Relaxed structures: F-43m SiC(110) on Fd-3m ZnGa2O4(110)

4 cells of SiC(110) on 1 of ZnGa2O4(110), with [1-10] along [1-10]; the film is strained by −4.3% and −4.3% in the plane and +1.6% along its normal. The learned potential PET-MAD placed the film on the substrate, for up to three pairs of terminations. DFT then relaxed up to 6 Å on each side of the interface, with the rest of the substrate held and the rest of the film rigid, and the same atoms of each slab alone.

The interface (48 C, 28 Ga, 56 O, 48 Si and 14 Zn atoms), relaxed in r2SCAN+rVV10:
194
Lattice="5.8848 0 0 0 8.3223 0 0 0 53.76" pbc="T T F"
O 2.953 4.869 7.113
O 2.944 1.288 7.493
Ga 2.947 3.179 7.537
Zn 2.944 6.181 8.507
O 1.428 7.407 8.817
O 4.459 7.407 8.818
Ga 1.605 0.915 8.895
Ga 4.281 0.913 8.898
O 1.551 2.928 8.863
O 4.336 2.924 8.868
Zn 0 3.943 9.12
O 0.002 0.962 10.002
Ga 0.002 7.223 10.075
O 2.943 1.165 10.267
Ga 2.942 3.124 10.348
O 2.942 5.07 10.378
O 0.001 5.299 10.391
Zn 0 2.032 11.713
O 1.576 3.222 11.749
O 4.307 3.221 11.75
Ga 1.485 5.237 11.731
Ga 4.399 5.237 11.73
O 1.31 7.183 11.715
O 4.574 7.184 11.716
Zn 2.942 8.228 11.789
O 2.942 5.106 13.06
O 0 5.296 13.06
Ga 2.942 3.121 13.194
Ga 0 7.282 13.194
O 0 0.945 13.328
O 2.942 1.135 13.328
Ga 1.471 1.04 14.665
Ga 4.414 1.04 14.665
O 1.605 3.026 14.665
O 4.279 3.026 14.665
Zn 0 4.161 14.665
Zn 2.942 6.242 14.665
O 1.337 7.377 14.665
O 4.548 7.377 14.665
O 0 0.945 16.002
O 2.942 1.135 16.002
Ga 2.942 3.121 16.136
Ga 0 7.282 16.136
O 2.942 5.106 16.271
O 0 5.296 16.271
Zn 2.942 0 17.608
Zn 0 2.081 17.608
O 1.605 3.216 17.608
O 4.279 3.216 17.608
Ga 1.471 5.202 17.608
Ga 4.414 5.202 17.608
O 1.337 7.187 17.608
O 4.548 7.187 17.608
O 2.942 5.106 18.944
O 0 5.296 18.944
Ga 2.942 3.121 19.079
Ga 0 7.282 19.079
O 0 0.945 19.213
O 2.942 1.135 19.213
Ga 1.471 1.04 20.55
Ga 4.414 1.04 20.55
O 1.605 3.026 20.55
O 4.279 3.026 20.55
Zn 0 4.161 20.55
Zn 2.942 6.242 20.55
O 1.337 7.377 20.55
O 4.548 7.377 20.55
O 0 0.945 21.887
O 2.942 1.135 21.887
Ga 2.942 3.121 22.021
Ga 0 7.282 22.021
O 2.942 5.106 22.155
O 0 5.296 22.155
Zn 0.001 2.072 23.481
O 1.596 3.228 23.483
O 4.29 3.228 23.482
Ga 1.476 5.222 23.476
Ga 4.41 5.223 23.476
O 1.316 7.187 23.479
O 4.571 7.187 23.479
Zn 2.943 8.272 23.464
O 2.943 5.106 24.812
O 0.001 5.264 24.832
Ga 2.944 3.147 24.936
O 2.945 1.185 25.009
Ga 0.003 7.24 25.06
O 0.004 1.109 25.236
Zn 0.003 3.855 26.115
Ga 4.315 0.968 26.349
O 1.392 7.465 26.277
O 4.498 7.464 26.275
Ga 1.578 0.968 26.351
O 1.651 2.987 26.435
O 4.238 2.988 26.433
Zn 2.945 6.367 26.376
O 2.949 0.981 27.781
Ga 2.949 3.407 27.949
O 2.952 5.227 27.946
Si 2.953 1.472 29.445
C 1.56 2.675 29.369
C 4.346 2.674 29.367
Si 2.953 6.053 29.411
C 1.487 7.057 29.438
C 4.42 7.057 29.437
Si 0.01 1.835 29.61
Si 0.011 6.172 29.642
Si 1.504 3.766 30.931
Si 4.402 3.765 30.93
C 0.011 4.823 30.924
C 2.954 4.863 30.902
Si 1.467 7.939 31.019
Si 4.44 7.939 31.019
C 2.953 0.636 31.059
C 0.011 0.724 31.057
C 1.489 2.797 32.547
C 4.419 2.797 32.547
Si 2.954 5.846 32.535
Si 0.011 1.733 32.599
Si 2.954 1.711 32.568
Si 0.011 5.833 32.565
C 1.474 6.912 32.577
C 4.434 6.912 32.576
C 0.011 0.691 34.133
C 2.954 0.691 34.124
Si 1.489 3.781 34.125
Si 4.418 3.781 34.125
C 0.011 4.838 34.131
C 2.954 4.855 34.12
Si 1.483 7.933 34.128
Si 4.425 7.932 34.128
Si 0.011 1.696 35.692
Si 2.954 1.696 35.692
C 1.483 2.771 35.692
C 4.425 2.771 35.692
Si 0.011 5.858 35.692
Si 2.954 5.858 35.692
C 1.483 6.932 35.692
C 4.425 6.932 35.692
C 0.011 0.69 37.255
C 2.954 0.69 37.255
Si 1.483 3.777 37.255
Si 4.425 3.777 37.255
C 0.011 4.851 37.255
C 2.954 4.851 37.255
Si 1.483 7.938 37.255
Si 4.425 7.938 37.255
Si 0.011 1.696 38.818
Si 2.954 1.696 38.818
C 1.483 2.771 38.818
C 4.425 2.771 38.818
Si 0.011 5.858 38.818
Si 2.954 5.858 38.818
C 1.483 6.932 38.818
C 4.425 6.932 38.818
C 0.011 0.69 40.381
C 2.954 0.69 40.381
Si 1.483 3.777 40.381
Si 4.425 3.777 40.381
C 0.011 4.851 40.381
C 2.954 4.851 40.381
Si 1.483 7.938 40.381
Si 4.425 7.938 40.381
Si 0.01 1.694 41.945
Si 2.953 1.694 41.945
C 1.481 2.769 41.936
C 4.424 2.769 41.936
Si 0.01 5.856 41.945
Si 2.953 5.856 41.945
C 1.481 6.93 41.936
C 4.424 6.93 41.936
C 0.009 0.694 43.511
C 2.952 0.694 43.511
Si 1.481 3.78 43.484
Si 4.423 3.78 43.484
C 0.009 4.856 43.511
C 2.952 4.856 43.511
Si 1.481 7.941 43.484
Si 4.423 7.941 43.484
Si 0.009 1.69 45.113
Si 2.951 1.69 45.113
C 1.48 2.753 45.06
C 4.422 2.753 45.06
Si 0.009 5.851 45.113
Si 2.951 5.851 45.113
C 1.48 6.914 45.06
C 4.422 6.914 45.06
Si 1.478 3.989 46.412
Si 4.42 3.989 46.412
Si 1.478 8.15 46.412
Si 4.42 8.15 46.412
C 0.007 0.7 46.678
C 2.95 0.7 46.678
C 0.007 4.861 46.678
C 2.95 4.861 46.678

The strained slab of F-43m SiC(110) alone (48 C and 48 Si atoms), relaxed in r2SCAN+rVV10:
96
Lattice="5.8848 0 0 0 8.3223 0 0 0 30.72" pbc="T T F"
C 1.492 2.833 6.689
C 4.435 2.833 6.689
C 1.492 6.994 6.69
C 4.435 6.994 6.69
Si 0.021 1.933 6.96
Si 2.964 1.933 6.96
Si 0.021 6.094 6.96
Si 2.964 6.094 6.96
C 0.021 0.71 8.316
C 2.964 0.71 8.316
Si 1.492 3.808 8.264
Si 4.435 3.808 8.264
C 0.021 4.871 8.316
C 2.964 4.871 8.316
Si 1.492 7.969 8.265
Si 4.435 7.969 8.265
Si 0.019 1.736 9.899
Si 2.962 1.736 9.899
C 1.491 2.812 9.874
C 4.433 2.812 9.874
Si 0.019 5.897 9.899
Si 2.962 5.897 9.899
C 1.491 6.973 9.874
C 4.433 6.973 9.874
Si 1.491 3.808 11.445
Si 4.433 3.808 11.445
Si 1.49 7.969 11.445
Si 4.433 7.969 11.445
C 0.019 0.721 11.453
C 2.962 0.721 11.453
C 0.019 4.883 11.453
C 2.962 4.882 11.453
Si 0.019 1.731 13.016
Si 2.962 1.731 13.016
C 1.491 2.805 13.016
C 4.433 2.805 13.016
Si 0.019 5.892 13.016
Si 2.962 5.892 13.016
C 1.491 6.966 13.016
C 4.433 6.966 13.016
C 0.019 0.725 14.579
C 2.962 0.725 14.579
Si 1.491 3.812 14.579
Si 4.433 3.812 14.579
C 0.019 4.886 14.579
C 2.962 4.886 14.579
Si 1.491 7.973 14.579
Si 4.433 7.973 14.579
Si 0.019 1.731 16.142
Si 2.962 1.731 16.142
C 1.491 2.805 16.142
C 4.433 2.805 16.142
Si 0.019 5.892 16.142
Si 2.962 5.892 16.142
C 1.491 6.966 16.142
C 4.433 6.966 16.142
C 0.019 0.725 17.704
C 2.962 0.725 17.704
Si 1.491 3.812 17.704
Si 4.433 3.812 17.704
C 0.019 4.886 17.704
C 2.962 4.886 17.704
Si 1.491 7.973 17.704
Si 4.433 7.973 17.704
Si 0.018 1.729 19.269
Si 2.961 1.729 19.269
C 1.489 2.803 19.26
C 4.431 2.803 19.26
Si 0.018 5.89 19.269
Si 2.961 5.89 19.269
C 1.489 6.964 19.26
C 4.431 6.964 19.26
C 0.017 0.729 20.834
C 2.96 0.729 20.834
Si 1.489 3.815 20.808
Si 4.431 3.815 20.808
C 0.017 4.89 20.834
C 2.96 4.89 20.834
Si 1.489 7.976 20.808
Si 4.431 7.976 20.808
Si 0.016 1.725 22.437
Si 2.959 1.725 22.437
C 1.488 2.788 22.384
C 4.43 2.788 22.384
Si 0.016 5.886 22.437
Si 2.959 5.886 22.437
C 1.488 6.949 22.384
C 4.43 6.949 22.384
Si 1.486 4.024 23.735
Si 4.428 4.024 23.735
Si 1.486 8.185 23.735
Si 4.428 8.185 23.735
C 0.015 0.735 24.002
C 2.958 0.735 24.002
C 0.015 4.896 24.002
C 2.958 4.896 24.002
